Relaxed crystal structures

Cu3WSe5 (P63/mmc), relaxed in r2SCAN+rVV10:
{"group": "P6_3/mmc", "cell": {"a": 7.695, "c": 8.195}, "sites": [["Cu", "6h", 0.8073, 0.6146, 0.25], ["W", "2c", "1/3", "2/3", 0.25], ["Se", "4f", "1/3", "2/3", 0.5608], ["Se", "6h", 0.156, 0.312, 0.25]]}

Cu3WSe5 (P312), relaxed in r2SCAN+rVV10:
{"group": "P312", "cell": {"a": 6.679, "c": 19.162}, "sites": [["W", "1b", 0, 0, 0.5], ["W", "3k", 0.5003, 0.4997, 0.5], ["Se", "2i", "2/3", "1/3", 0.4135], ["Se", "6l", 0.1675, 0.3335, 0.414], ["Se", "2g", 0, 0, 0.0648], ["Se", "2h", "1/3", "2/3", 0.0648], ["Se", "2i", "2/3", "1/3", 0.0648], ["Cu", "6l", 0.3332, -0.0001, 0.1105], ["Se", "6l", 0.335, 0.0015, 0.2361], ["Cu", "2g", 0, 0, 0.2046], ["Cu", "2h", "1/3", "2/3", 0.2042], ["Cu", "2i", "2/3", "1/3", 0.2013]]}

Cu3WSe5 (C2), relaxed in r2SCAN+rVV10:
{"group": "C2", "cell": {"a": 5.472, "b": 28.054, "c": 5.352, "beta": 89.91}, "sites": [["W", "2a", 0, 0, 0], ["Cu", "2a", 0, 0.0986, 0], ["W", "2a", 0, 0.1972, 0], ["Cu", "2a", 0, 0.2969, 0], ["Cu", "2a", 0, 0.399, 0], ["Cu", "2a", 0, 0.4983, 0], ["Cu", "2a", 0, 0.6971, 0], ["Cu", "2a", 0, 0.8966, 0], ["Se", "4c", 0.2462, 0.0477, 0.2594], ["Se", "4c", 0.2443, 0.1491, -0.2637], ["Se", "4c", 0.2439, 0.2461, 0.2581], ["Se", "4c", 0.2417, 0.349, -0.2522], ["Se", "4c", 0.2631, 0.4508, 0.2706]]}

Cu3WSe5 (P-3), relaxed in r2SCAN+rVV10:
{"group": "P-3", "cell": {"a": 6.681, "c": 38.328}, "sites": [["Se", "2c", 0, 0, 0.0469], ["Se", "2d", "1/3", "2/3", 0.0469], ["Se", "2d", "1/3", "2/3", -0.0468], ["Cu", "6g", 0.3334, 0.0001, 0.0631], ["Cu", "2c", 0, 0, 0.1097], ["Cu", "2d", "1/3", "2/3", 0.1097], ["Cu", "2d", "1/3", "2/3", -0.1096], ["Se", "6g", 0.3334, 0.0001, 0.1324], ["Se", "6g", 0.3334, 0.0001, 0.1973], ["Cu", "6g", 0.6666, -0.0003, 0.2201], ["Cu", "6g", 0.3331, 0.0019, 0.2665], ["Se", "6g", 0.6645, -0.002, 0.2829], ["Se", "6g", 0.3333, 0.1653, 0.3719], ["Se", "2d", "1/3", "2/3", 0.3717], ["W", "6g", 0.1675, 0.3336, 0.4149], ["W", "2d", "1/3", "2/3", -0.415], ["Se", "6g", 0.3332, 0.166, 0.458], ["Se", "2d", "1/3", "2/3", 0.458]]}

CuSe (P-3m1), relaxed in r2SCAN+rVV10:
{"group": "P-3m1", "cell": {"a": 3.897, "c": 12.059}, "sites": [["Se", "2c", 0, 0, 0.1032], ["Cu", "2d", "1/3", "2/3", 0.1724], ["Cu", "2c", 0, 0, 0.3246], ["Se", "2d", "1/3", "2/3", 0.3721]]}

Cu3WSe5 (P-3), relaxed in r2SCAN+rVV10:
{"group": "P-3", "cell": {"a": 6.679, "c": 37.598}, "sites": [["Cu", "6g", 0.6663, -0.0003, 0.0212], ["Se", "6g", 0.3334, 0.0004, 0.0446], ["Cu", "6g", 0.3334, 0.0007, 0.1078], ["Se", "2c", 0, 0, 0.1268], ["Se", "2d", "1/3", "2/3", 0.1262], ["Se", "2d", "1/3", "2/3", -0.1269], ["Se", "2c", 0, 0, 0.1919], ["Se", "2d", "1/3", "2/3", 0.1913], ["Se", "2d", "1/3", "2/3", -0.192], ["Cu", "6g", 0.6659, -0.0009, 0.2147], ["Cu", "2c", 0, 0, 0.2641], ["Cu", "2d", "1/3", "2/3", 0.2618], ["Cu", "2d", "1/3", "2/3", -0.2644], ["Se", "6g", 0.6645, -0.0023, 0.2789], ["Se", "6g", 0.3333, 0.1651, 0.3694], ["Se", "2d", "1/3", "2/3", 0.3692], ["W", "6g", 0.1676, 0.3336, 0.4133], ["W", "2d", "1/3", "2/3", -0.4133], ["Se", "6g", 0.3333, 0.1659, 0.4572], ["Se", "2d", "1/3", "2/3", 0.4572]]}

Cu3WSe5 (P-3), relaxed in r2SCAN+rVV10:
{"group": "P-3", "cell": {"a": 6.765, "c": 35.995}, "sites": [["Se", "2c", 0, 0, 0.0334], ["Se", "2d", "1/3", "2/3", 0.0334], ["Se", "2d", "1/3", "2/3", -0.0335], ["Cu", "6g", 0.3333, -0.0001, 0.0514], ["Se", "6g", 0.3334, -0.0001, 0.1186], ["Cu", "6g", 0.6667, 0, 0.1352], ["Cu", "6g", 0.3329, -0.0018, 0.1859], ["Se", "2c", 0, 0, 0.2069], ["Se", "2d", "1/3", "2/3", 0.2083], ["Se", "2d", "1/3", "2/3", -0.2067], ["Se", "2c", 0, 0, 0.275], ["Se", "2d", "1/3", "2/3", 0.2768], ["Se", "2d", "1/3", "2/3", -0.2747], ["Cu", "6g", 0.6682, 0.002, 0.2859], ["Se", "6g", 0.3333, 0.1686, 0.3641], ["Se", "2d", "1/3", "2/3", 0.3651], ["W", "6g", 0.1654, 0.3322, 0.4098], ["W", "2d", "1/3", "2/3", -0.4096], ["Se", "6g", 0.3339, 0.1676, 0.4552], ["Se", "2d", "1/3", "2/3", 0.4552]]}

Cu3WSe5 (P-3), relaxed in r2SCAN+rVV10:
{"group": "P-3", "cell": {"a": 6.635, "c": 38.092}, "sites": [["Se", "2c", 0, 0, 0.0315], ["Se", "2d", "1/3", "2/3", 0.0316], ["Se", "2d", "1/3", "2/3", -0.0315], ["Cu", "6g", 0.3333, 0.0001, 0.052], ["Se", "6g", 0.3334, -0.0002, 0.1134], ["Cu", "6g", 0.6668, 0.0001, 0.1331], ["Se", "6g", 0.668, 0.0013, 0.1954], ["Cu", "2c", 0, 0, 0.2204], ["Cu", "2d", "1/3", "2/3", 0.2193], ["Cu", "2d", "1/3", "2/3", -0.2204], ["Cu", "6g", 0.6685, 0.0019, 0.2607], ["Se", "2c", 0, 0, 0.2836], ["Se", "2d", "1/3", "2/3", 0.282], ["Se", "2d", "1/3", "2/3", -0.2836], ["Se", "6g", 0.3336, 0.1667, 0.3703], ["Se", "2d", "1/3", "2/3", 0.3709], ["W", "6g", 0.1664, 0.3327, 0.414], ["W", "2d", "1/3", "2/3", -0.4139], ["Se", "6g", 0.3335, 0.1667, 0.4575], ["Se", "2d", "1/3", "2/3", 0.4575]]}

Cu3WSe5 (P3), relaxed in r2SCAN+rVV10:
{"group": "P3", "cell": {"a": 6.603, "c": 38.699}, "sites": [["Se", "3d", 0.3382, 0.004, 0], ["Cu", "3d", 0.6678, -0.004, 0.0191], ["Se", "3d", 0.6668, 0.0004, 0.08], ["Cu", "1a", 0, 0, 0.1008], ["Cu", "1b", "1/3", "2/3", 0.1007], ["Cu", "1c", "2/3", "1/3", 0.1008], ["Se", "1a", 0, 0, 0.1611], ["Se", "1b", "1/3", "2/3", 0.161], ["Se", "1c", "2/3", "1/3", 0.1611], ["Cu", "3d", 0.3334, -0.0001, 0.1821], ["Se", "3d", 0.3334, -0.0001, 0.2426], ["Cu", "3d", 0.6668, 0.0001, 0.2635], ["Se", "3d", 0.6668, 0.0002, 0.3242], ["Cu", "1a", 0, 0, 0.345], ["Cu", "1b", "1/3", "2/3", 0.3449], ["Cu", "1c", "2/3", "1/3", 0.345], ["Se", "1a", 0, 0, 0.4058], ["Se", "1b", "1/3", "2/3", 0.4057], ["Se", "1c", "2/3", "1/3", 0.4058], ["Cu", "3d", 0.3333, -0.0002, 0.4259], ["Se", "3d", 0.3335, 0.0002, 0.4868], ["Cu", "3d", 0.6667, -0.0001, 0.5118], ["Cu", "3d", 0.3332, 0.0027, 0.5515], ["Se", "3d", 0.6638, -0.0028, 0.5739], ["Se", "3d", 0.3333, 0.1652, 0.6606], ["Se", "1b", "1/3", "2/3", 0.6603], ["W", "3d", 0.1677, 0.3337, 0.7035], ["W", "1c", "2/3", "1/3", 0.7035], ["Se", "3d", 0.3332, 0.1659, 0.7465], ["Se", "1b", "1/3", "2/3", 0.7465], ["Se", "3d", 0.1673, 0.3333, 0.8297], ["Se", "1c", "2/3", "1/3", 0.8297], ["W", "3d", 0.3336, 0.1658, 0.8728], ["W", "1b", "1/3", "2/3", 0.8727], ["Se", "3d", 0.1678, 0.3332, 0.9156], ["Se", "1c", "2/3", "1/3", 0.9159]]}

Cu3WSe5 (P-421m), relaxed in r2SCAN+rVV10:
{"group": "P-42_1m", "cell": {"a": 5.496, "c": 27.011}, "sites": [["Cu", "2a", 0, 0, 0], ["Cu", "2c", 0, 0.5, -0.0002], ["Se", "4e", 0.2498, 0.7498, 0.0525], ["W", "2c", 0, 0.5, 0.1992], ["Cu", "4d", 0, 0, 0.1994], ["Se", "4e", 0.2439, 0.7439, 0.2517], ["Se", "4e", 0.256, 0.756, -0.147], ["W", "2c", 0, 0.5, -0.3998], ["Cu", "4d", 0, 0, 0.3997], ["Se", "4e", 0.2562, 0.7562, 0.4521], ["Se", "4e", 0.2437, 0.7437, -0.3474]]}

Cu3WSe5 (C2), relaxed in r2SCAN+rVV10:
{"group": "C2", "cell": {"a": 5.406, "b": 28.781, "c": 5.459, "beta": 91}, "sites": [["W", "2a", 0, 0, 0], ["Cu", "2a", 0, 0.0966, 0], ["W", "2a", 0, 0.1924, 0], ["Cu", "2a", 0, 0.288, 0], ["Cu", "2a", 0, 0.3739, 0], ["Cu", "2a", 0, 0.5015, 0], ["Cu", "2a", 0, 0.6947, 0], ["Cu", "2a", 0, 0.9069, 0], ["Se", "4c", 0.2453, 0.047, 0.2616], ["Se", "4c", 0.2455, 0.1458, -0.2563], ["Se", "4c", 0.2401, 0.2393, 0.267], ["Se", "4c", 0.3447, 0.3364, -0.1784], ["Se", "4c", 0.2525, 0.4525, 0.2581]]}

Cu3WSe5 (P3), relaxed in r2SCAN+rVV10:
{"group": "P3", "cell": {"a": 6.624, "c": 38.245}, "sites": [["Se", "1a", 0, 0, 0.0314], ["Se", "1b", "1/3", "2/3", 0.0314], ["Se", "1c", "2/3", "1/3", 0.0315], ["Se", "1a", 0, 0, -0.0318], ["Se", "1b", "1/3", "2/3", -0.0318], ["Se", "1c", "2/3", "1/3", -0.0317], ["Cu", "3d", 0.6666, 0.0001, -0.0516], ["Se", "3d", 0.6667, -0.0002, -0.1129], ["Cu", "3d", 0.3333, -0.0001, -0.1387], ["Cu", "3d", 0.6666, -0.0029, -0.1787], ["Se", "3d", 0.3364, 0.0031, -0.2015], ["Cu", "3d", 0.3332, -0.0001, 0.0519], ["Se", "3d", 0.3333, -0.0001, 0.1129], ["Cu", "3d", 0.6667, 0.0001, 0.1338], ["Se", "3d", 0.667, 0.0003, 0.1956], ["Cu", "1a", 0, 0, 0.2154], ["Cu", "1b", "1/3", "2/3", 0.2151], ["Cu", "1c", "2/3", "1/3", 0.2154], ["Se", "1a", 0, 0, 0.2771], ["Se", "1b", "1/3", "2/3", 0.2768], ["Se", "1c", "2/3", "1/3", 0.2771], ["Cu", "3d", 0.3334, 0.0003, 0.302], ["Cu", "1a", 0, 0, 0.3427], ["Cu", "1b", "1/3", "2/3", 0.3417], ["Cu", "1c", "2/3", "1/3", 0.3429], ["Se", "3d", 0.3331, -0.0025, 0.3646], ["Se", "3d", 0.3332, 0.1681, 0.4523], ["Se", "1b", "1/3", "2/3", 0.4521], ["W", "3d", 0.1659, 0.3336, 0.4957], ["W", "1c", "2/3", "1/3", 0.4957], ["Se", "3d", 0.3333, 0.1674, 0.5391], ["Se", "1b", "1/3", "2/3", 0.5391], ["Se", "3d", 0.1673, 0.3332, 0.6234], ["Se", "1c", "2/3", "1/3", 0.6234], ["W", "3d", 0.3337, 0.166, 0.6669], ["W", "1b", "1/3", "2/3", 0.6668], ["Se", "3d", 0.1681, 0.3333, 0.7102], ["Se", "1c", "2/3", "1/3", 0.7105]]}

Cu3WSe5 (P-1), relaxed in r2SCAN+rVV10:
{"group": "P-1", "cell": {"a": 6.638, "b": 6.643, "c": 38.106, "alpha": 91.63, "beta": 86.65, "gamma": 120.04}, "sites": [["Se", "2i", -0.0108, -0.0002, 0.0316], ["Se", "2i", 0.3225, 0.6665, 0.0316], ["Se", "2i", 0.656, 0.3333, 0.0316], ["Cu", "2i", 0.3156, -0.0005, 0.0519], ["Cu", "2i", -0.0177, 0.3328, 0.0519], ["Cu", "2i", 0.6488, 0.6661, 0.0519], ["Se", "2i", 0.2947, -0.0005, 0.1134], ["Se", "2i", -0.0389, 0.3322, 0.1134], ["Se", "2i", 0.6274, 0.6658, 0.1134], ["Cu", "2i", 0.621, -0.0013, 0.133], ["Cu", "2i", -0.0456, 0.6654, 0.1328], ["Cu", "2i", 0.2877, 0.3321, 0.1331], ["Se", "2i", 0.5996, -0.0019, 0.1954], ["Se", "2i", -0.0669, 0.6649, 0.1952], ["Se", "2i", 0.2661, 0.3315, 0.1955], ["Cu", "2i", -0.0755, -0.002, 0.2199], ["Cu", "2i", 0.2581, 0.6645, 0.2199], ["Cu", "2i", 0.5909, 0.3309, 0.2199], ["Cu", "2i", 0.5774, -0.0022, 0.261], ["Cu", "2i", -0.0888, 0.6648, 0.2599], ["Cu", "2i", 0.2441, 0.3313, 0.2611], ["Se", "2i", -0.097, -0.0049, 0.283], ["Se", "2i", 0.2342, 0.6643, 0.283], ["Se", "2i", 0.5725, 0.3331, 0.2829], ["Se", "2i", 0.3755, 0.1657, 0.3704], ["Se", "2i", 0.8769, 0.1689, 0.3704], ["Se", "2i", 0.8771, 0.6674, 0.3702], ["Se", "2i", 0.3787, 0.6676, 0.3704], ["W", "2i", 0.1957, 0.3338, 0.4139], ["W", "2i", 0.6968, 0.8347, 0.4139], ["W", "2i", 0.1954, 0.8326, 0.4139], ["W", "2i", 0.6949, 0.3341, 0.4139], ["Se", "2i", 0.3467, 0.166, 0.4575], ["Se", "2i", 0.8475, 0.1676, 0.4575], ["Se", "2i", 0.8475, 0.6668, 0.4575], ["Se", "2i", 0.3483, 0.6669, 0.4575]]}

Cu3WSe5 (Cm), relaxed in r2SCAN+rVV10:
{"group": "Cm", "cell": {"a": 6.561, "b": 39.354, "c": 6.56, "beta": 119.97}, "sites": [["Cu", "4b", 0, 0.1505, 0], ["Cu", "4b", 0.0001, 0.1882, 0.6666], ["Cu", "4b", 0.1665, 0.3485, 0.3332], ["Cu", "4b", 0.1663, 0.3118, -0.0009], ["Cu", "4b", 0.3333, 0.1503, 0.6665], ["Cu", "4b", 0.3326, 0.1882, 0.3329], ["W", "2a", 0.3299, 0, 0.6672], ["W", "2a", 0.3308, 0, 0.1698], ["W", "2a", 0.8276, 0, 0.1655], ["W", "2a", 0.8317, 0, 0.6665], ["Se", "4b", 0.1663, 0.2869, 0.3334], ["Se", "4b", 0.1666, 0.3732, 0.0028], ["Se", "4b", 0.1608, 0.0424, 0.3337], ["Se", "4b", 0.1634, 0.4573, 0.3339], ["Se", "4b", 0.1634, 0.4576, 0.8316], ["Se", "4b", 0.1656, 0.0424, 0.8365], ["Se", "4b", 0.3329, 0.2126, 0.6665], ["Se", "4b", 0.3358, 0.1267, 0.3325], ["Se", "4b", 0.4964, 0.3732, 0.6633], ["Se", "4b", 0.4996, 0.2873, -0.0001]]}
